Relaxed crystal structures

CeCdF6 (R-3), relaxed in r2SCAN:
{"group": "R-3", "cell": {"a": 6.12, "c": 15.162}, "sites": [["Ce", "3a", 0, 0, 0], ["Cd", "3b", 0, 0, 0.5], ["F", "18f", 0.004, 0.455, 0.749]]}

TlSbF6 (R-3), relaxed in r2SCAN:
{"group": "R-3", "cell": {"a": 7.611, "c": 7.718}, "sites": [["Sb", "3a", 0, 0, 0], ["Tl", "3b", 0, 0, 0.5], ["F", "18f", 0.1668, 0.2238, 0.1449]]}

GaAlF6 (R-3), relaxed in r2SCAN:
{"group": "R-3", "cell": {"a": 4.904, "c": 12.793}, "sites": [["Al", "3a", 0, 0, 0], ["Ga", "3b", 0, 0, 0.5], ["F", "18f", 0.2679, 0.3252, 0.0815]]}

BaGeF6 (R-3m), relaxed in r2SCAN:
{"group": "R-3m", "cell": {"a": 7.341, "c": 7.108}, "sites": [["Ge", "3a", 0, 0, 0], ["Ba", "3b", 0, 0, 0.5], ["F", "18h", 0.1137, 0.2274, 0.1515]]}

BaGeF6 (R-3m), relaxed in PBE0:
{"group": "R-3m", "cell": {"a": 7.393, "c": 7.155}, "sites": [["Ge", "3a", 0, 0, 0], ["Ba", "3b", 0, 0, 0.5], ["F", "18h", 0.1127, 0.2254, 0.1505]]}

SrGeF6 (R-3), relaxed in r2SCAN:
{"group": "R-3", "cell": {"a": 7.063, "c": 6.801}, "sites": [["Ge", "3a", 0, 0, 0], ["Sr", "3b", 0, 0, 0.5], ["F", "18f", 0.1484, 0.2315, 0.1598]]}

BaTiF6 (R-3), relaxed in r2SCAN:
{"group": "R-3", "cell": {"a": 7.351, "c": 7.212}, "sites": [["Ti", "3a", 0, 0, 0], ["Ba", "3b", 0, 0, 0.5], ["F", "18f", 0.1516, 0.2306, 0.1567]]}
